Relaxed structures: Ag(111) on LiGaO2(100) (β-NaFeO2 structure)

The metal film is strained to fit the substrate, and the learned potential PET-MAD placed it. DFT then relaxed the substrate's upper half and the film's two nearest planes, with the rest of the film rigid.

The substrate's slab alone (24 Ga, 24 Li and 48 O atoms), relaxed in r2SCAN+rVV10:
96
Lattice="0 4.9863 0 -18.9941 0 0 0 0 29.4514" pbc="T T F"
O -15.063 0.642 5.5
O -8.732 0.642 5.5
O -2.401 0.642 5.5
Li -18.28 2.515 5.519
Li -15.003 2.503 5.521
Li -11.949 2.515 5.519
Li -8.672 2.503 5.521
Li -5.618 2.515 5.519
Li -2.34 2.503 5.521
O -18.22 0.669 5.578
O -11.889 0.669 5.578
O -5.557 0.669 5.578
Ga -16.633 0.051 6.17
Ga -10.302 0.051 6.17
Ga -3.971 0.051 6.17
O -13.473 3.185 6.207
O -7.142 3.185 6.207
O -0.811 3.185 6.207
O -16.655 3.185 6.326
O -10.323 3.185 6.326
O -3.992 3.185 6.326
Ga -13.483 4.982 6.258
Ga -7.151 4.982 6.258
Ga -0.82 4.982 6.258
Li -13.45 2.545 7.984
Li -7.119 2.545 7.984
Li -0.788 2.545 7.984
O -13.533 0.578 8.069
O -7.202 0.578 8.069
O -0.87 0.578 8.069
O -16.563 0.679 8.064
O -10.231 0.679 8.064
O -3.9 0.679 8.064
Ga -16.633 2.577 8.057
Ga -10.301 2.577 8.057
Ga -3.97 2.577 8.057
O -15.106 3.165 8.901
O -8.775 3.165 8.901
O -2.443 3.165 8.901
Ga -15.03 0.029 8.968
Ga -8.699 0.029 8.968
Ga -2.368 0.029 8.968
Li -18.207 0.05 8.96
Li -11.876 0.05 8.96
Li -5.544 0.05 8.96
O -18.129 3.073 9.004
O -11.797 3.073 9.004
O -5.466 3.073 9.004
O -15.024 0.573 10.733
O -8.693 0.573 10.733
O -2.362 0.573 10.733
O -18.279 0.689 10.805
O -11.948 0.689 10.805
O -5.617 0.689 10.805
Li -15.079 2.549 10.79
Li -8.748 2.549 10.79
Li -2.416 2.549 10.79
Ga -18.198 2.551 10.773
Ga -11.867 2.551 10.773
Ga -5.535 2.551 10.773
O -13.419 3.177 11.55
O -7.088 3.177 11.55
O -0.756 3.177 11.55
Li -16.686 0.042 11.617
Ga -13.465 0.031 11.582
Li -10.355 0.042 11.617
Ga -7.133 0.031 11.582
Li -4.023 0.042 11.617
Ga -0.802 0.032 11.582
O -16.707 3.065 11.724
O -10.376 3.065 11.724
O -4.044 3.065 11.724
O -13.585 0.595 13.366
O -7.254 0.595 13.366
O -0.922 0.595 13.366
O -16.66 0.683 13.566
O -10.329 0.683 13.566
O -3.997 0.683 13.566
Li -13.477 2.536 13.55
Li -7.145 2.536 13.55
Li -0.814 2.536 13.55
Ga -16.821 2.56 13.556
Ga -10.49 2.56 13.556
Ga -4.158 2.56 13.556
Ga -15.119 4.877 13.963
Ga -8.788 4.877 13.963
Ga -2.456 4.877 13.963
O -15.179 3.138 14.248
O -8.848 3.138 14.248
O -2.517 3.138 14.248
O -18.285 3.127 14.342
O -11.953 3.127 14.342
O -5.622 3.127 14.342
Li -18.309 4.934 14.289
Li -11.977 4.934 14.289
Li -5.646 4.934 14.289

The strained film alone (56 Ag atoms), relaxed in r2SCAN+rVV10:
56
Lattice="0 4.9863 0 -18.9941 0 0 0 0 29.4514" pbc="T T F"
Ag -17.337 2.478 16.454
Ag -14.623 2.478 16.454
Ag -11.91 2.478 16.454
Ag -9.197 2.478 16.454
Ag -6.483 2.478 16.454
Ag -3.77 2.478 16.454
Ag -1.056 2.478 16.454
Ag -18.694 4.971 16.454
Ag -15.98 4.971 16.454
Ag -13.267 4.971 16.454
Ag -10.553 4.971 16.454
Ag -7.84 4.971 16.454
Ag -5.126 4.971 16.454
Ag -2.413 4.971 16.454
Ag -18.693 1.585 18.87
Ag -15.979 1.585 18.87
Ag -13.266 1.585 18.87
Ag -10.553 1.585 18.87
Ag -7.839 1.585 18.87
Ag -5.126 1.585 18.87
Ag -2.412 1.585 18.87
Ag -17.336 4.078 18.87
Ag -14.623 4.078 18.87
Ag -11.909 4.078 18.87
Ag -9.196 4.078 18.87
Ag -6.482 4.078 18.87
Ag -3.769 4.078 18.87
Ag -1.056 4.078 18.87
Ag -17.335 0.683 21.263
Ag -14.621 0.683 21.263
Ag -11.908 0.683 21.263
Ag -9.194 0.683 21.263
Ag -6.481 0.683 21.263
Ag -3.768 0.683 21.263
Ag -1.054 0.683 21.263
Ag -18.692 3.176 21.263
Ag -15.978 3.176 21.263
Ag -13.265 3.176 21.263
Ag -10.551 3.176 21.263
Ag -7.838 3.176 21.263
Ag -5.124 3.176 21.263
Ag -2.411 3.176 21.263
Ag -17.335 2.345 23.616
Ag -14.621 2.345 23.616
Ag -11.908 2.345 23.616
Ag -9.194 2.345 23.616
Ag -6.481 2.345 23.616
Ag -3.768 2.345 23.616
Ag -1.054 2.345 23.616
Ag -18.692 4.838 23.616
Ag -15.978 4.838 23.616
Ag -13.265 4.838 23.616
Ag -10.551 4.838 23.616
Ag -7.838 4.838 23.616
Ag -5.124 4.838 23.616
Ag -2.411 4.838 23.616
